Relaxed crystal structures

Ce2ZrO6 (P-3m1), relaxed in r2SCAN:
{"group": "P-3m1", "cell": {"a": 3.78, "c": 9.152}, "sites": [["Ce", "2d", "1/3", "2/3", 0.3246], ["Zr", "1a", 0, 0, 0], ["O", "2c", 0, 0, 0.2347], ["O", "2d", "1/3", "2/3", 0.0705], ["O", "2d", "1/3", "2/3", 0.5878]]}

Ce2O3 (P-3m1), relaxed in r2SCAN:
{"group": "P-3m1", "cell": {"a": 3.87, "c": 6.07}, "sites": [["Ce", "2d", "1/3", "2/3", 0.2458], ["O", "2d", "1/3", "2/3", 0.6454], ["O", "1a", 0, 0, 0]]}

Ce3Zr5O16 (C222), relaxed in r2SCAN:
{"group": "C222", "cell": {"a": 10.438, "b": 10.566, "c": 5.301}, "sites": [["Ce", "2a", 0, 0, 0], ["Ce", "4h", 0, 0.2564, 0.5], ["Zr", "2b", 0, 0.5, 0], ["Zr", "4f", 0.2489, 0, 0.5], ["Zr", "4k", 0.25, 0.25, 1.0017], ["O", "8l", 0.1211, 0.3605, 0.1938], ["O", "8l", 0.1225, 0.3998, 0.7123], ["O", "8l", 0.1306, 0.1414, 0.7771], ["O", "8l", 0.1325, 0.1117, 0.2786]]}

Ce3Zr5O16 (C222), relaxed in r2SCANh:
{"group": "C222", "cell": {"a": 10.408, "b": 10.532, "c": 5.283}, "sites": [["Ce", "2a", 0, 0, 0], ["Ce", "4h", 0, 0.2561, 0.5], ["Zr", "2b", 0, 0.5, 0], ["Zr", "4f", 0.2492, 0, 0.5], ["Zr", "4k", 0.25, 0.25, 0.0019], ["O", "8l", 0.1213, 0.3607, 0.1952], ["O", "8l", 0.1225, 0.3992, 0.7129], ["O", "8l", 0.1302, 0.1414, 0.7774], ["O", "8l", 0.1321, 0.1117, 0.2788]]}

Li2ZrTeO6 (R3), relaxed in r2SCAN:
{"group": "R3", "cell": {"a": 5.167, "c": 13.898}, "sites": [["Li", "3a", 0, 0, 0], ["Li", "3a", 0, 0, 0.5111], ["Zr", "3a", 0, 0, 0.7254], ["Te", "3a", 0, 0, 0.2211], ["O", "9b", 0.0359, 0.7083, 0.2951], ["O", "9b", 0.048, 0.3608, 0.8025]]}

BaZr(BO3)2 (R-3c), relaxed in r2SCAN:
{"group": "R-3c", "cell": {"a": 5.173, "c": 34.048}, "sites": [["Ba", "6a", 0, 0, 0.25], ["Zr", "6b", 0, 0, 0], ["B", "12c", 0, 0, 0.1309], ["O", "36f", 0.0347, 0.459, 0.2968]]}

Ba4Zr3TiO12 (P4/mmm), relaxed in r2SCAN:
{"group": "P4/mmm", "cell": {"a": 4.165, "c": 16.566}, "sites": [["Ba", "2g", 0, 0, 0.1278], ["Ba", "2g", 0, 0, 0.3831], ["Zr", "1c", 0.5, 0.5, 0], ["Zr", "2h", 0.5, 0.5, 0.2546], ["Ti", "1d", 0.5, 0.5, 0.5], ["O", "2e", 0, 0.5, 0.5], ["O", "2f", 0, 0.5, 0], ["O", "2h", 0.5, 0.5, 0.1276], ["O", "2h", 0.5, 0.5, 0.3836], ["O", "4i", 0, 0.5, 0.2544]]}

Cs2ZrO3 (Cmcm), relaxed in r2SCAN:
{"group": "Cmcm", "cell": {"a": 11.35, "b": 7.73, "c": 5.954}, "sites": [["Cs", "8g", 0.1632, 0.1459, 0.25], ["Zr", "4c", 0, 0.5833, 0.25], ["O", "4c", 0, 0.8313, 0.25], ["O", "8e", 0.3824, 0, 0]]}

SrZrO3 (Cmcm), relaxed in r2SCAN:
{"group": "Cmcm", "cell": {"a": 8.176, "b": 8.267, "c": 8.24}, "sites": [["Sr", "4c", 0, 0.0063, 0.25], ["Sr", "4c", 0, 0.5116, 0.25], ["Zr", "8d", 0.25, 0.25, 0], ["O", "8e", 0.2088, 0, 0], ["O", "8f", 0, 0.2882, 0.0443], ["O", "8g", 0.2036, 0.7453, 0.25]]}

BaZrTeO6 (P312), relaxed in r2SCAN:
{"group": "P312", "cell": {"a": 5.449, "c": 5.675}, "sites": [["Ba", "1a", 0, 0, 0], ["Zr", "1d", "1/3", "2/3", 0.5], ["Te", "1f", "2/3", "1/3", 0.5], ["O", "6l", 0.3972, 0.0234, 0.3057]]}
